Relaxed structures: Sr0.5Pb0.5ZrO3/Ba0.5Sr0.5ZrO3 on PbZrO3(001)

Each layer is strained to the substrate's lattice, and an alloy is one ordered cell. In a superlattice, the layers' middles were held while the interfaces relaxed.

Bulk Sr0.5Pb0.5ZrO3, strained in its (001) plane, started from a⁻a⁻c⁻ tilts (Sr0.5Pb0.5ZrO3), relaxed in r2SCAN:
{"group": "P2/c", "cell": {"a": 5.846, "b": 5.846, "c": 8.199, "beta": 90.0}, "sites": [["O", "2e", 0, 0.4239, 0.75], ["O", "2f", 0.5, 0.0811, 0.75], ["O", "4g", 0.2532, 0.2534, 0.4547], ["O", "4g", 0.2535, 0.2536, 0.0453], ["Pb", "2e", 0, 0.0225, 0.25], ["Sr", "2f", 0.5, 0.4919, 0.25], ["Zr", "2c", 0, 0.5, 0], ["Zr", "2d", 0.5, 0, 0]]}

A superlattice of the two layers (5 Ba, 72 O, 6 Pb, 13 Sr and 24 Zr atoms), relaxed in r2SCAN:
120
Lattice="5.846 0 0 0 5.846 0 0 0 49.6966" pbc="T T T"
Zr 2.952 2.932 0.012
Zr 0.003 5.793 0.012
O 4.279 1.343 0.214
O 4.579 4.216 0.361
O 0.252 0.17 2.093
Sr 5.835 2.775 2.123
O 2.572 2.85 2.093
Ba 2.95 5.792 2.096
O 4.547 4.207 3.885
O 4.259 1.333 4.094
Zr 2.903 2.92 4.179
Zr 5.844 5.818 4.181
O 1.603 4.524 4.278
O 1.289 1.62 4.476
Ba 2.887 0.045 6.27
Sr 5.798 2.974 6.266
O 3.199 3.06 6.267
O 5.647 5.604 6.27
O 1.286 1.637 8.053
Zr 0 0 8.356
O 4.238 1.315 8.356
Zr 2.923 2.923 8.356
O 1.608 4.531 8.356
O 4.56 4.209 8.659
O 0.169 0.26 10.445
O 2.663 2.754 10.445
Sr 0.052 2.871 10.445
Ba 2.965 5.805 10.445
O 4.56 4.209 12.231
Zr 0 0 12.534
O 4.238 1.315 12.534
Zr 2.923 2.923 12.534
O 1.608 4.531 12.534
O 1.286 1.637 12.837
Ba 2.881 0.041 14.623
Sr 5.794 2.975 14.623
O 3.183 3.092 14.623
O 5.677 5.586 14.623
O 1.283 1.633 16.417
Zr 2.907 2.923 16.718
O 1.609 4.532 16.659
Zr 0 5.828 16.718
O 4.248 1.325 16.778
O 4.554 4.208 17.01
O 0.233 0.191 18.809
Sr 0.012 2.821 18.774
O 2.6 2.839 18.813
Ba 2.957 5.787 18.815
O 4.618 4.169 20.574
O 4.222 1.283 20.76
Zr 0.004 0.017 20.909
Zr 2.952 2.934 20.905
O 1.66 4.568 21.142
O 1.31 1.63 21.209
Sr 0.032 3.099 22.926
Sr 2.907 0.15 22.959
O 3.34 2.9 22.956
O 5.445 5.682 22.958
O 1.286 1.621 24.636
O 1.637 4.555 24.698
Zr 0.001 0.052 24.998
Zr 2.909 2.923 24.999
O 4.132 1.202 25.232
O 4.57 4.182 25.303
O 2.558 3.02 27.07
Pb 5.805 3.123 27.061
O 0.402 5.7 27.07
Sr 2.951 5.71 27.069
O 4.54 4.216 28.802
O 4.15 1.221 28.877
Zr 5.835 0.047 29.144
Zr 2.921 2.921 29.138
O 1.634 4.548 29.443
O 1.322 1.588 29.474
Sr 2.888 0.148 31.189
O 3.35 2.862 31.197
Pb 0.055 3.087 31.187
O 5.417 5.712 31.194
O 1.297 1.628 32.898
O 1.672 4.593 32.97
Zr 0 0 33.255
Zr 2.923 2.923 33.255
O 4.174 1.253 33.541
O 4.549 4.218 33.612
O 0.431 0.074 35.31
Pb 5.785 2.841 35.31
O 2.501 2.993 35.31
Sr 2.951 5.695 35.31
O 4.549 4.218 37.009
O 4.174 1.253 37.08
Zr 0 0 37.366
Zr 2.923 2.923 37.366
O 1.297 1.628 37.722
O 1.672 4.593 37.651
Sr 2.895 0.151 39.421
O 3.345 2.853 39.421
Pb 0.061 3.005 39.421
O 5.415 5.772 39.421
O 1.288 1.64 41.119
O 1.673 4.603 41.197
Zr 2.928 2.929 41.478
Zr 5.843 5.829 41.466
O 4.184 1.269 41.764
O 4.532 4.24 41.827
O 0.43 0.157 43.529
Pb 5.808 2.718 43.536
O 2.49 2.974 43.527
Sr 2.958 5.705 43.537
O 4.21 1.296 45.29
O 4.524 4.259 45.25
Zr 2.925 2.926 45.581
Zr 0.014 5.787 45.573
O 1.704 4.633 45.828
O 1.303 1.634 45.917
Sr 2.903 0.133 47.636
O 5.46 0.127 47.642
O 3.278 2.852 47.643
Pb 0.033 2.696 47.68
O 1.336 1.614 49.433
O 1.702 4.612 49.496
